Relaxed surfaces of NaVO3 (R3c)

Miller indices refer to the conventional cell with roughly a = 5.3 Å, c = 13.3 Å. A slab's termination, or an adsorbate's site, needn't be the most stable one. Unless it was free, the lattice is the bulk crystal's, which may come from another functional.

A (10-14) slab (8 Na, 24 O and 8 V atoms), relaxed in r2SCAN with the first 16 atoms held:
40
Lattice="5.2783 0 0 0 7.5383 0 0 0 25.5798" pbc="T T F"
V 2.639 0.134 11.289
Na 0 2.001 11.313
V 2.639 3.903 11.289
Na 0 5.77 11.313
O 2.354 1.785 11.57
O 2.924 5.554 11.57
O 4.121 3.462 12.79
O 1.157 7.231 12.79
O 3.836 0.091 13.08
O 1.442 3.86 13.08
V 0 0.06 13.979
Na 2.639 1.928 14.002
V 0 3.829 13.979
Na 2.639 5.697 14.002
O 0.285 1.712 14.26
O 4.994 5.481 14.26
Na 1.718 2.155 7.09
O 5.018 3.195 7.405
O 3.038 0.319 7.597
O 2.572 4.163 7.595
O 0.359 0.596 7.815
Na 1.579 6.127 7.949
V 4.034 4.068 8.341
O 4.664 5.736 8.508
V 4.336 7.492 8.522
O 3.831 3.422 10.02
O 1.573 7.222 10.152
O 4.149 0.289 10.312
O 1.262 3.963 10.431
O 3.922 3.265 15.398
O 1.493 7.262 15.401
O 1.297 4.009 15.952
O 4.194 7.441 15.998
Na 0.078 1.874 16.641
V 2.76 3.43 16.64
V 2.598 0.058 16.652
Na 0.092 5.664 17.024
O 2.357 1.763 17.198
O 3.481 4.288 17.809
O 2.216 6.646 17.899

A (11-20) slab (8 Na, 24 O and 8 V atoms), relaxed in r2SCAN with the first 16 atoms held:
40
Lattice="5.3819 0 0 0.2053 7.5355 0 0 0 25.6212" pbc="T T F"
O 5.333 5.484 11.206
V 0.085 0.058 11.491
Na 2.803 1.925 11.491
V 0.187 3.826 11.491
Na 2.905 5.693 11.491
O 5.231 1.717 11.776
O 1.468 7.194 12.648
O 3.777 3.832 12.688
O 1.086 3.832 12.933
O 4.159 7.194 12.973
O 2.54 1.717 13.845
V 2.776 0.058 14.13
Na 0.112 1.925 14.13
V 2.878 3.826 14.13
Na 0.214 5.693 14.13
O 2.642 5.484 14.415
O 4.127 3.687 7.668
O 4.235 7.295 7.87
O 2.431 1.741 8.588
Na 5.422 1.855 8.725
Na 0.158 5.579 8.809
V 2.828 0.045 8.93
V 3.015 3.719 8.857
O 2.525 5.438 8.898
O 0.92 0.02 9.994
O 1.257 3.435 10.235
O 3.982 3.465 10.192
O 3.641 0.071 10.397
O 0.95 0.071 15.224
O 3.948 3.435 15.386
O 1.291 3.465 15.429
O 3.611 0.02 15.627
V 0.137 0.045 16.691
O 5.216 5.438 16.723
V 0.324 3.719 16.764
Na 2.849 5.579 16.812
Na 2.732 1.855 16.896
O 5.122 1.741 17.033
O 1.544 7.295 17.752
O 1.436 3.687 17.953

A (10-14) slab (8 Na, 24 O and 8 V atoms), relaxed in r2SCAN with the first 20 atoms held:
40
Lattice="5.2783 0 0 0 7.5383 0 0 0 24.3595" pbc="T T F"
O 3.796 3.388 10.1
O 1.482 7.158 10.1
O 4.081 0.018 10.39
O 1.197 3.787 10.39
Na 0 1.854 11.313
V 2.639 3.756 11.289
Na 0 5.623 11.313
V 2.639 7.525 11.289
O 2.354 1.639 11.57
O 2.924 5.408 11.57
O 4.121 3.315 12.79
O 1.157 7.084 12.79
O 1.442 3.714 13.08
O 3.836 7.483 13.08
Na 2.639 1.781 14.002
V 0 3.683 13.979
Na 2.639 5.55 14.002
V 0 7.452 13.979
O 0.285 1.565 14.26
O 4.994 5.334 14.26
O 4.066 3.515 7.405
O 1.212 7.284 7.405
O 3.934 0.033 7.591
Na 2.489 1.806 7.626
O 1.344 3.802 7.591
Na 2.789 5.575 7.626
V 5.257 3.766 8.522
V 0.022 7.535 8.522
O 0.246 1.733 8.898
O 5.033 5.503 8.898
O 3.882 3.282 15.707
O 1.396 7.052 15.707
O 1.153 3.604 15.949
O 4.125 7.373 15.949
Na 0.117 1.633 16.545
Na 5.161 5.402 16.545
V 2.616 3.576 16.77
V 2.663 7.345 16.77
O 2.462 1.501 17.344
O 2.817 5.27 17.344

A (01-12) slab (12 Na, 36 O and 12 V atoms), relaxed in r2SCAN with the first 20 atoms held:
60
Lattice="5.3819 0 0 0 10.5566 0 0 0 24.6226" pbc="T T F"
O 4.159 3.796 11.178
O 1.468 4.121 11.178
O 4.159 9.075 11.178
O 1.468 9.399 11.178
V 0.29 0 11.578
O 3.88 1.197 11.584
O 1.189 1.442 11.584
V 2.981 2.639 11.578
V 0.29 5.278 11.578
O 3.88 6.476 11.584
O 1.189 6.72 11.584
V 2.981 7.917 11.578
O 2.745 2.924 13.236
O 0.054 4.994 13.236
O 2.745 8.202 13.236
O 0.054 10.272 13.236
Na 3.008 0 13.445
Na 0.317 2.639 13.445
Na 3.008 5.278 13.445
Na 0.317 7.917 13.445
O 0.39 4.806 6.673
O 0.39 10.084 6.673
O 3.707 1.41 7.125
O 3.707 6.689 7.125
O 0.929 2.138 7.494
O 0.929 7.416 7.494
V 5.269 0.68 7.624
V 5.269 5.958 7.624
O 3.031 4.087 7.669
O 3.031 9.365 7.669
V 2.61 2.543 7.873
V 2.61 7.822 7.873
O 5.319 0.262 9.312
O 5.319 5.54 9.312
O 2.654 2.286 9.558
O 2.654 7.565 9.558
Na 0.2 2.749 9.731
Na 2.923 5.23 9.693
Na 0.2 8.027 9.731
Na 2.923 10.508 9.693
O 1.561 1.162 15.016
O 4.254 1.48 15.014
O 1.561 6.441 15.016
O 4.254 6.759 15.014
O 1.315 3.829 15.325
O 4.008 4.096 15.32
O 1.315 9.107 15.325
O 4.008 9.374 15.32
V 3.067 2.665 15.362
V 0.375 5.258 15.371
V 3.067 7.944 15.362
V 0.375 10.536 15.371
Na 3.021 0.097 16.955
O 0.146 0.194 17.03
Na 0.332 2.548 16.958
O 2.837 2.452 17.022
Na 3.021 5.376 16.955
O 0.146 5.472 17.03
O 2.837 7.73 17.022
Na 0.332 7.826 16.958

A (01-15) slab (20 Na, 60 O and 20 V atoms), relaxed in r2SCAN with the first 34 atoms held:
100
Lattice="9.2025 0 0 -3.0275 10.1131 0 0 0 26.3206" pbc="T T F"
V 3.377 3.766 11.62
V 1.863 8.822 11.62
O 5.743 0.172 11.762
O 4.229 5.229 11.762
O 1.002 0.003 11.869
O -0.512 5.059 11.869
O 4.567 2.617 12.01
O 3.053 7.673 12.01
Na 0.305 2.846 12.17
Na -1.208 7.903 12.17
V 6.465 1.935 12.77
V 4.951 6.992 12.77
O 7.981 1.181 12.912
O 6.467 6.238 12.912
O 2.412 3.774 13.019
O 0.898 8.831 13.019
O 6.827 3.549 13.16
O 5.313 8.605 13.16
Na 3.393 1.016 13.32
Na 1.879 6.072 13.32
V 0.35 0.105 13.92
V -1.164 5.161 13.92
O 1.202 1.568 14.062
O -0.312 6.624 14.062
O 5.663 1.398 14.169
O 4.149 6.455 14.169
O 0.025 4.012 14.31
O -1.488 9.069 14.31
Na 4.967 4.242 14.47
Na 3.453 9.298 14.47
V 1.923 3.331 15.07
V 0.41 8.387 15.07
O 3.439 2.577 15.212
O 1.926 7.633 15.212
O 3.876 8.875 6.939
O 3.471 3.854 7.036
Na 6.202 9.796 7.364
Na -1.219 4.847 7.549
O 6.201 3.492 7.857
O 5.649 1.074 8.018
O -0.58 2.629 8.15
V 4.624 4.234 8.109
O 4.834 6.014 8.227
O -2.176 7.896 8.175
V 3.348 9.621 8.285
V 7.177 2.112 8.748
Na 1.666 3.34 8.654
O 0.42 5.498 8.803
Na 0.096 8.255 8.793
O 7.766 0.294 9.015
O 1.361 0.449 8.996
V 6.145 6.875 9.159
O 2.481 8.649 9.405
O 4.058 3.715 9.612
O 7.211 5.71 9.621
Na 3.252 6.566 9.911
Na 4.671 1.523 10.038
O 6.966 2.446 10.386
V 1.931 0.604 10.534
V 0.429 5.654 10.494
O 5.443 7.519 10.6
O 0.395 9.878 10.59
O 2.197 2.288 10.8
O 1.919 4.898 10.77
O 0.65 7.322 10.841
Na 4.983 9.694 11.125
Na 6.391 4.539 11.215
O 8.607 0.129 15.305
O 7.085 5.171 15.306
Na 7.862 2.364 15.367
O 2.223 4.916 15.499
Na 6.413 7.44 15.539
O 0.743 9.962 15.509
V 5.017 1.513 16.344
V 3.419 6.551 16.278
O 5.868 2.99 16.419
O 4.277 8.032 16.402
O 1.054 2.718 16.54
O -0.45 7.777 16.498
O 4.642 5.352 16.584
O 6.228 0.34 16.676
Na 1.892 0.478 16.904
Na 0.339 5.604 16.861
V 6.21 4.751 17.506
O 4.004 1.543 17.63
O 2.48 6.525 17.611
V 4.798 9.543 17.559
O -1.182 3.971 17.682
O 6.359 8.864 17.657
O 6.76 6.315 17.849
O 8.448 1.19 18.007
V -0.027 2.738 17.995
V -1.12 7.834 18.202
O -0.547 9.274 18.749
Na 3.307 3.422 18.781
O 5.505 4.232 18.846
Na 1.763 8.439 18.857
O 4.026 9.092 18.883
O -0.152 6.771 18.965
O 0.981 3.059 19.225
